Relaxed crystal structures

Rb3HoO3 (C2/m), relaxed in r2SCAN:
{"group": "C2/m", "cell": {"a": 7.658, "b": 12.222, "c": 7.171, "beta": 99.29}, "sites": [["Rb", "4g", 0, 0.2043, 0], ["Rb", "4h", 0, 0.2583, 0.5], ["Rb", "4i", 0.3602, 0, 0.1385], ["Ho", "4i", 0.1794, 0, 0.6474], ["O", "4i", 0.0999, 0, 0.3414], ["O", "8j", 0.1906, 0.3602, 0.2325]]}

NaHoO2 (R-3m), relaxed in r2SCAN:
{"group": "R-3m", "cell": {"a": 3.376, "c": 16.464}, "sites": [["Na", "3a", 0, 0, 0], ["Ho", "3b", 0, 0, 0.5], ["O", "6c", 0, 0, 0.2373]]}

HoAgO2 (R-3m), relaxed in r2SCAN:
{"group": "R-3m", "cell": {"a": 3.471, "c": 18.618}, "sites": [["Ag", "3a", 0, 0, 0], ["Ho", "3b", 0, 0, 0.5], ["O", "6c", 0, 0, 0.1107]]}

HoAgO2 (P63/mmc), relaxed in r2SCAN:
{"group": "P6_3/mmc", "cell": {"a": 3.471, "c": 12.41}, "sites": [["Ho", "2a", 0, 0, 0], ["Ag", "2c", "1/3", "2/3", 0.25], ["O", "4f", "1/3", "2/3", 0.084]]}

HoAuO2 (P63/mmc), relaxed in r2SCAN:
{"group": "P6_3/mmc", "cell": {"a": 3.521, "c": 12.062}, "sites": [["Ho", "2a", 0, 0, 0], ["Au", "2c", "1/3", "2/3", 0.25], ["O", "4f", "1/3", "2/3", 0.0824]]}

Ho4Ag2O7 (C2/m), relaxed in r2SCAN:
{"group": "C2/m", "cell": {"a": 12.442, "b": 7.192, "c": 10.996, "beta": 124.33}, "sites": [["Ho", "4i", 0.7715, 0, 0.206], ["Ho", "4i", 0.2415, 0, 0.1565], ["Ho", "8j", 0.0039, 0.2425, 0.1641], ["Ag", "4i", 0.2664, 0, 0.4932], ["Ag", "4h", 0, 0.2942, 0.5], ["O", "4i", 0.861, 0, 0.0821], ["O", "8j", 0.1308, 0.2794, 0.074], ["O", "4i", 0.1369, 0, 0.2648], ["O", "4i", 0.6265, 0, 0.2815], ["O", "8j", 0.8973, 0.278, 0.2755]]}

Ho3Sb5O12 (I-43m), relaxed in r2SCAN:
{"group": "I-43m", "cell": {"a": 10.738}, "sites": [["Ho", "12d", 0.25, 0.5, 0], ["Sb", "12e", 0.2827, 0, 0], ["Sb", "8c", 0.2584, 0.2584, 0.2584], ["O", "24g", 0.1396, 0.1396, 0.3405], ["O", "24g", 0.1004, 0.1004, 0.6024]]}

HoPaO4 (I41/amd), relaxed in r2SCAN:
{"group": "I4_1/amd", "origin": 2, "cell": {"a": 5.345, "c": 10.686}, "sites": [["Ho", "4a", 0, 0.75, 0.125], ["Pa", "4b", 0, 0.25, 0.375], ["O", "16f", 0.2584, 0, 0]]}

Ho2Hf2O7 (Fd-3m), relaxed in r2SCAN:
{"group": "Fd-3m", "origin": 2, "cell": {"a": 10.411}, "sites": [["Ho", "16d", 0.5, 0.5, 0.5], ["Hf", "16c", 0, 0, 0], ["O", "48f", 0.3398, 0.125, 0.125], ["O", "8b", 0.375, 0.375, 0.375]]}

HoPaO4 (P4/mmm), relaxed in r2SCAN:
{"group": "P4/mmm", "cell": {"a": 3.78, "c": 5.339}, "sites": [["Pa", "1a", 0, 0, 0], ["Ho", "1d", 0.5, 0.5, 0.5], ["O", "4i", 0, 0.5, 0.2421]]}

HoTaO4 (P2/c), relaxed in r2SCAN:
{"group": "P2/c", "cell": {"a": 5.092, "b": 5.42, "c": 5.282, "beta": 96.42}, "sites": [["Ho", "2e", 0, 0.7653, 0.25], ["Ta", "2f", 0.5, 0.3032, 0.25], ["O", "4g", 0.2663, 0.4378, 0.4908], ["O", "4g", 0.2502, 0.0811, 0.0974]]}

HoPaO4 (R-3m), relaxed in r2SCAN:
{"group": "R-3m", "cell": {"a": 3.845, "c": 18.061}, "sites": [["Pa", "3a", 0, 0, 0], ["Ho", "3b", 0, 0, 0.5], ["O", "6c", 0, 0, 0.1201], ["O", "6c", 0, 0, 0.3701]]}

HoPaO4 (P42/mmc), relaxed in r2SCAN:
{"group": "P4_2/mmc", "cell": {"a": 5.344, "c": 10.688}, "sites": [["Pa", "2c", 0, 0.5, 0], ["Ho", "2d", 0, 0.5, 0.5], ["Ho", "2e", 0, 0, 0.25], ["Pa", "2f", 0.5, 0.5, 0.25], ["O", "16r", 0.2498, 0.2582, 0.125]]}
